Relaxed structures: Im-3m Li(100) on Fd-3m YIr2(100)

5 cells of Li(100) on 2 of YIr2(100), with [012] along [001]; the film is strained by −3.3% and −3.3% in the plane and +6.8% along its normal. The learned potential PET-MAD placed the film on the substrate, for up to three pairs of terminations. DFT then relaxed up to 6 Å on each side of the interface, with the rest of the substrate held and the rest of the film rigid, and the same atoms of each slab alone.

The interface (Ir28Li35Y14), relaxed in r2SCAN+rVV10:
77
Lattice="5.3129 5.3129 0 -5.3129 5.3129 0 0 0 38.4" pbc="T T F"
Y -0.001 2.655 7.168
Y -0.001 7.968 7.168
Ir -2.652 4.071 8.014
Ir 2.661 4.071 8.014
Ir -2.654 6.548 8.015
Ir 2.659 6.548 8.015
Y -0.003 5.31 9.069
Y 5.31 5.31 9.069
Ir -1.34 2.655 9.84
Ir 1.326 2.654 9.823
Ir -1.34 7.968 9.84
Ir 1.326 7.967 9.823
Y -2.658 5.313 10.854
Y 2.655 5.312 10.854
Ir 0 1.332 11.746
Ir 0.001 3.974 11.749
Ir 0 6.645 11.746
Ir 0.001 9.286 11.749
Y -2.656 2.657 12.704
Y 2.656 2.656 12.704
Ir -3.985 5.313 13.643
Ir -1.328 5.313 13.643
Ir 1.328 5.313 13.643
Ir 3.985 5.313 13.643
Y -0.014 2.654 14.578
Y 0.006 7.967 14.569
Ir 2.652 3.993 15.498
Ir -2.662 6.625 15.501
Ir 2.662 6.635 15.55
Ir -2.652 3.981 15.551
Y -0.003 5.305 16.412
Y 5.307 5.312 16.413
Ir 1.33 2.658 17.354
Ir -1.358 7.964 17.351
Ir 1.275 7.957 17.409
Ir -1.334 2.642 17.495
Y -2.66 5.246 18.321
Y 2.653 5.363 18.33
Ir 0.14 1.231 19.198
Ir 0.124 4.062 19.197
Ir -0.151 6.543 19.191
Ir -0.131 9.374 19.188
Li -2.596 7.952 19.65
Li 1.695 7.932 19.964
Li -1.404 2.662 20.469
Li 1.255 5.322 21.242
Li -4.034 5.132 21.27
Li 4.131 5.447 21.313
Li 0.859 2.635 21.37
Li -1.281 5.216 21.379
Li -0.565 7.97 21.43
Li 2.203 7.499 22.793
Li -3.003 6.956 23.773
Li -0.722 2.837 23.885
Li 3.01 4.722 23.858
Li -0.02 5.994 24.047
Li 0.798 9.428 24.029
Li -0.009 0.678 25.802
Li 1.053 3.866 25.802
Li -2.134 4.929 25.802
Li 2.116 7.054 25.802
Li -1.072 8.116 25.802
Li -1.073 2.806 27.606
Li 3.178 4.931 27.606
Li -0.01 5.993 27.606
Li -3.198 7.056 27.606
Li 1.052 9.181 27.606
Li -0.009 0.684 29.428
Li 1.054 3.872 29.428
Li -2.134 4.934 29.428
Li 2.116 7.059 29.428
Li -1.072 8.122 29.428
Li -1.072 2.809 31.378
Li 3.178 4.934 31.378
Li -0.01 5.996 31.378
Li -3.197 7.059 31.378
Li 1.053 9.184 31.378

The strained slab of Im-3m Li(100) alone (Li35), relaxed in r2SCAN+rVV10:
35
Lattice="5.3129 5.3129 0 -5.3129 5.3129 0 0 0 25.6" pbc="T T F"
Li -1.075 2.723 7.003
Li 3.175 4.848 7.003
Li -0.013 5.911 7.003
Li -3.2 6.973 7.003
Li 1.05 9.099 7.003
Li -0.013 0.597 9.064
Li 1.05 3.785 9.064
Li -2.138 4.847 9.064
Li 2.113 6.973 9.064
Li -1.075 8.035 9.064
Li -1.075 2.721 11.017
Li 3.175 4.846 11.017
Li -0.012 5.909 11.017
Li -3.2 6.971 11.017
Li 1.05 9.097 11.017
Li -0.012 0.595 12.799
Li 1.05 3.783 12.799
Li -2.138 4.845 12.799
Li 2.113 6.97 12.799
Li -1.075 8.033 12.799
Li -1.076 2.722 14.602
Li 3.174 4.847 14.602
Li -0.013 5.91 14.602
Li -3.201 6.972 14.602
Li 1.049 9.098 14.602
Li -0.012 0.6 16.425
Li 1.05 3.788 16.425
Li -2.137 4.851 16.425
Li 2.113 6.976 16.425
Li -1.075 8.038 16.425
Li -1.075 2.725 18.375
Li 3.175 4.85 18.375
Li -0.013 5.913 18.375
Li -3.201 6.976 18.375
Li 1.05 9.101 18.375

The interface (Ir28Li35Y14), relaxed in r2SCAN+rVV10:
77
Lattice="5.3129 5.3129 0 -5.3129 5.3129 0 0 0 38.4" pbc="T T F"
Ir -2.65 6.319 7.111
Ir 2.663 6.319 7.111
Y 0.003 5.204 7.663
Y 0.003 10.517 7.663
Ir -1.358 2.605 8.663
Ir 1.366 2.599 8.664
Ir -1.358 7.918 8.663
Ir 1.366 7.913 8.664
Y -2.651 5.206 9.593
Y 2.662 5.206 9.593
Ir 0.003 1.313 10.48
Ir 0.006 3.998 10.465
Ir 0.003 6.626 10.48
Ir 0.006 9.311 10.465
Y -2.654 7.932 11.446
Y 2.659 7.932 11.446
Ir -3.985 5.313 12.39
Ir -1.328 5.313 12.39
Ir 1.328 5.313 12.39
Ir 3.985 5.313 12.39
Y 0 2.657 13.329
Y 0 7.969 13.329
Ir -2.647 3.978 14.271
Ir 2.662 3.981 14.27
Ir -2.651 6.628 14.28
Ir 2.663 6.627 14.283
Y -5.279 5.314 15.155
Y 0.035 5.306 15.154
Ir -1.301 7.969 16.144
Ir -1.294 2.647 16.15
Ir 1.338 2.653 16.168
Ir 1.336 7.965 16.163
Y -2.574 5.308 17.022
Y 2.749 5.307 17.031
Ir 0.089 1.284 18.027
Ir 0.07 4.009 18.016
Ir 0.058 6.591 17.983
Ir 0.055 9.335 18.001
Y -2.617 2.65 18.876
Y -2.631 7.967 18.899
Ir -3.773 5.255 19.796
Ir 1.488 5.338 19.794
Li -1.212 5.319 19.885
Li 4.153 5.31 19.977
Li 0.208 7.941 20.261
Li 0.164 2.675 20.437
Li 2.663 6.578 21.843
Li 2.363 4.085 21.901
Li -3.1 6.624 21.934
Li -2.212 3.938 21.973
Li 0.01 6.002 22.124
Li 0.465 9.794 22.134
Li -0.486 1.219 23.964
Li 0.536 4.095 24.125
Li -1.427 8.347 24.074
Li 1.609 7.536 24.226
Li -2.567 5.313 24.376
Li 1.659 2.114 25.911
Li -1.528 3.176 25.911
Li 2.722 5.301 25.911
Li -0.466 6.364 25.911
Li 0.597 9.552 25.911
Li -0.467 1.053 27.714
Li 0.596 4.241 27.714
Li -2.592 5.303 27.714
Li 1.658 7.429 27.714
Li -1.529 8.491 27.714
Li 1.66 2.119 29.536
Li -1.528 3.182 29.536
Li 2.722 5.307 29.536
Li -0.466 6.369 29.536
Li 0.597 9.557 29.536
Li -0.466 1.056 31.486
Li 0.597 4.244 31.486
Li -2.591 5.307 31.486
Li 1.659 7.432 31.486
Li -1.529 8.494 31.486

The interface (Ir28Li35Y14), relaxed in r2SCAN+rVV10:
77
Lattice="5.3129 5.3129 0 -5.3129 5.3129 0 0 0 38.4" pbc="T T F"
Ir -2.656 4.032 7.243
Ir 2.657 4.032 7.243
Ir -2.658 6.582 7.236
Ir 2.655 6.582 7.236
Y -0.002 0.003 7.822
Y -0.002 5.316 7.822
Ir -1.291 2.658 8.958
Ir 1.286 2.655 8.951
Ir -1.291 7.97 8.958
Ir 1.286 7.968 8.951
Y -2.656 5.315 9.842
Y 2.657 5.315 9.842
Ir 0.001 1.296 10.81
Ir 0.002 4.014 10.812
Ir 0.001 6.608 10.81
Ir 0.002 9.327 10.812
Y -2.657 2.657 11.749
Y 2.656 2.657 11.749
Ir -3.985 5.313 12.716
Ir -1.328 5.313 12.716
Ir 1.328 5.313 12.716
Ir 3.985 5.313 12.716
Y 0 2.657 13.655
Y 0 7.969 13.655
Ir -2.66 3.968 14.598
Ir 2.658 3.966 14.595
Ir -2.654 6.658 14.597
Ir 2.654 6.66 14.594
Y -5.309 5.311 15.44
Y -0.006 5.315 15.439
Ir -1.311 2.657 16.517
Ir 1.307 2.655 16.516
Ir -1.312 7.968 16.521
Ir 1.309 7.969 16.519
Y 2.654 5.312 17.242
Y -2.657 5.313 17.264
Ir -0.004 1.261 18.363
Ir 0 4.053 18.361
Ir -0.001 6.565 18.366
Ir -0.002 9.377 18.362
Y 2.655 2.655 19.134
Y 2.651 7.97 19.133
Li 1.279 5.214 20.326
Li 4.013 5.396 20.319
Li -1.201 5.254 20.438
Li -4.117 5.384 20.445
Li 0.006 7.984 20.639
Li -0.012 2.65 20.858
Li -3.085 3.755 22.385
Li -2.142 6.941 22.386
Li 1.438 6.272 22.623
Li 3.974 4.442 22.674
Li 1.57 3.527 23.528
Li -1.526 1.858 23.612
Li -0.956 4.895 23.89
Li -4.263 5.814 23.886
Li 0.06 8.002 24.148
Li 0.058 2.698 25.68
Li -3.13 3.76 25.68
Li 4.308 4.823 25.68
Li 1.12 5.885 25.68
Li -2.067 6.948 25.68
Li 2.182 3.762 27.483
Li -1.006 4.825 27.483
Li -4.194 5.887 27.483
Li 3.244 6.95 27.483
Li 0.057 8.013 27.483
Li 0.058 2.703 29.306
Li -3.13 3.766 29.306
Li 4.308 4.828 29.306
Li 1.12 5.891 29.306
Li -2.067 6.953 29.306
Li 2.182 3.765 31.256
Li -1.005 4.828 31.256
Li -4.193 5.891 31.256
Li 3.245 6.953 31.256
Li 0.057 8.016 31.256
